Relaxed surfaces of B2CrO6 (P21)

Miller indices refer to the conventional cell with roughly a = 4.6 Å, b = 4.2 Å, c = 10.1 Å, beta = 90.5°. A slab's termination, or an adsorbate's site, needn't be the most stable one. Unless it was free, the lattice is the bulk crystal's, which may come from another functional.

A (001) slab (8 B, 4 Cr and 24 O atoms), relaxed in r2SCAN+rVV10:
36
Lattice="4.161 0 0 0 4.6696 0 0 0 32.3361" pbc="T T F"
O 2.016 2.068 7.135
O 0.262 0.219 7.153
Cr 1.137 1.153 8.04
O 2.057 0.213 9.204
O 0.179 2.141 9.15
B 2.311 0.464 10.546
B 0.249 1.892 10.513
O 3.751 0.582 10.904
O 1.663 1.747 11.005
O 3.743 2.93 11.341
O 1.671 4.095 11.446
B 2.33 2.783 11.833
B 0.23 4.212 11.802
O 4.135 4.462 13.144
O 2.26 2.531 13.195
Cr 3.218 3.516 14.306
O 4.107 2.6 15.201
O 2.339 4.447 15.194
O 0.259 0.263 17.142
O 2.026 2.11 17.136
Cr 1.138 1.194 18.03
O 0.179 2.179 19.141
O 2.055 0.247 19.192
B 2.311 0.498 20.534
B 0.249 1.926 20.503
O 3.751 0.615 20.89
O 1.663 1.78 20.995
O 3.743 2.963 21.331
O 1.671 4.128 21.432
B 2.33 2.818 21.823
B 0.231 4.246 21.79
O 4.137 4.497 23.132
O 2.26 2.569 23.186
Cr 3.217 3.556 24.296
O 4.096 2.642 25.201
O 2.342 4.491 25.183

A (10-4) slab (20 B, 10 Cr and 60 O atoms), relaxed in r2SCAN+rVV10:
90
Lattice="4.161 0 0 0 21.2217 0 0 0 29.9371" pbc="T T F"
O 4.064 4.405 7.155
O 2.312 2.866 8.176
Cr 3.202 4.121 8.421
O 2.257 5.553 8.853
O 4.097 0.552 9.364
O 4.156 3.925 9.881
B 2.353 6.057 10.14
O 3.744 8.481 10.074
O 1.687 7.399 10.324
O 2.346 20.154 10.263
B 2.488 8.587 10.532
Cr 3.22 0.178 10.596
O 3.763 6.165 10.622
B 0.241 4.843 10.9
B 0.259 7.506 10.852
O 2.264 1.57 11.111
O 1.68 5.14 11.162
O 1.974 9.571 11.281
O 4.093 17.695 11.5
O 4.147 21.128 12.063
O 3.76 4.392 12.203
O 0.286 7.774 12.257
B 2.334 2.004 12.427
B 2.317 4.66 12.448
O 2.338 16.064 12.368
O 1.667 3.309 12.657
Cr 3.214 17.301 12.725
Cr 1.074 9.242 12.783
O 3.746 2.109 12.93
B 0.235 0.762 13.129
O 0.111 10.42 13.114
B 0.254 3.418 13.162
O 2.261 18.689 13.259
O 1.673 1.036 13.395
O 2.06 5.509 13.519
O 4.056 13.439 13.703
O 1.989 8.923 14.003
O 4.137 16.999 14.188
O 3.753 0.259 14.408
O 0.192 3.837 14.485
B 2.331 19.091 14.586
B 2.313 0.524 14.669
O 2.286 11.872 14.665
O 1.664 20.392 14.848
Cr 1.119 5.257 14.977
Cr 3.2 13.101 14.96
O 3.745 19.187 15.089
O 0.205 6.486 15.272
B 0.232 17.834 15.269
B 0.25 20.489 15.351
O 2.272 14.521 15.452
O 1.673 18.099 15.529
O 2.056 1.359 15.749
O 4.07 9.435 15.934
O 1.975 4.919 16.235
O 4.141 12.849 16.418
O 3.753 17.322 16.542
O 0.181 20.89 16.678
O 2.192 7.938 16.823
B 2.335 14.94 16.775
B 2.315 17.596 16.808
O 1.666 16.249 17.007
Cr 1.134 1.057 17.212
Cr 3.154 9.116 17.154
O 3.747 15.049 17.28
B 0.237 13.698 17.489
B 0.253 16.354 17.51
O 0.257 2.294 17.569
O 2.366 10.584 17.68
O 1.679 13.966 17.734
O 2.067 18.452 17.874
O 2.013 0.663 18.438
O 4.055 8.787 18.656
O 3.761 13.218 18.775
O 0.184 16.788 18.826
B 2.322 13.515 19.037
B 2.34 10.852 19.085
O 1.683 12.193 19.315
Cr 1.14 18.18 19.341
B 0.408 9.771 19.405
O 3.767 10.959 19.613
O 0.265 19.425 19.674
B 0.272 12.301 19.797
O 1.664 9.877 19.863
O 2.075 14.433 20.056
O 2.016 17.806 20.574
O 0.176 12.805 21.084
Cr 1.121 14.237 21.516
O 0.232 15.492 21.761
O 1.983 13.953 22.782

A (001) slab (12 B, 6 Cr and 36 O atoms), relaxed in r2SCAN+rVV10 with the first 22 atoms held:
54
Lattice="4.161 0 0 0 4.6696 0 0 0 42.335" pbc="T T F"
O 4.106 2.601 15.197
O 2.339 4.447 15.189
O 0.258 0.263 17.148
O 2.025 2.109 17.139
Cr 1.137 1.194 18.035
O 0.179 2.181 19.145
O 2.054 0.249 19.198
B 2.31 0.5 20.54
B 0.249 1.929 20.507
O 3.751 0.618 20.896
O 1.662 1.784 20.999
O 3.743 2.966 21.336
O 1.671 4.131 21.439
B 2.33 2.82 21.828
B 0.23 4.249 21.795
O 4.135 4.501 23.137
O 2.26 2.569 23.19
Cr 3.218 3.556 24.3
O 4.106 2.641 25.196
O 2.339 4.487 25.187
O 0.258 0.303 27.146
O 2.025 2.149 27.138
O 0.261 0.218 7.148
O 2.015 2.067 7.129
Cr 1.136 1.153 8.034
O 0.179 2.14 9.145
O 2.057 0.212 9.198
B 2.311 0.462 10.541
B 0.249 1.89 10.508
O 3.751 0.58 10.898
O 1.662 1.745 11
O 3.743 2.928 11.336
O 1.671 4.093 11.44
B 2.33 2.782 11.828
B 0.23 4.21 11.796
O 4.135 4.461 13.139
O 2.26 2.53 13.191
Cr 3.218 3.516 14.301
Cr 1.138 1.234 28.034
O 0.18 2.219 29.144
O 2.055 0.289 29.196
B 2.311 0.539 30.539
B 0.249 1.968 30.507
O 3.751 0.657 30.895
O 1.663 1.822 30.999
O 3.743 3.005 31.335
O 1.671 4.17 31.437
B 2.329 2.859 31.827
B 0.23 4.287 31.794
O 4.137 4.538 33.137
O 2.259 2.61 33.19
Cr 3.216 3.597 34.301
O 4.095 2.683 35.206
O 2.341 4.532 35.187
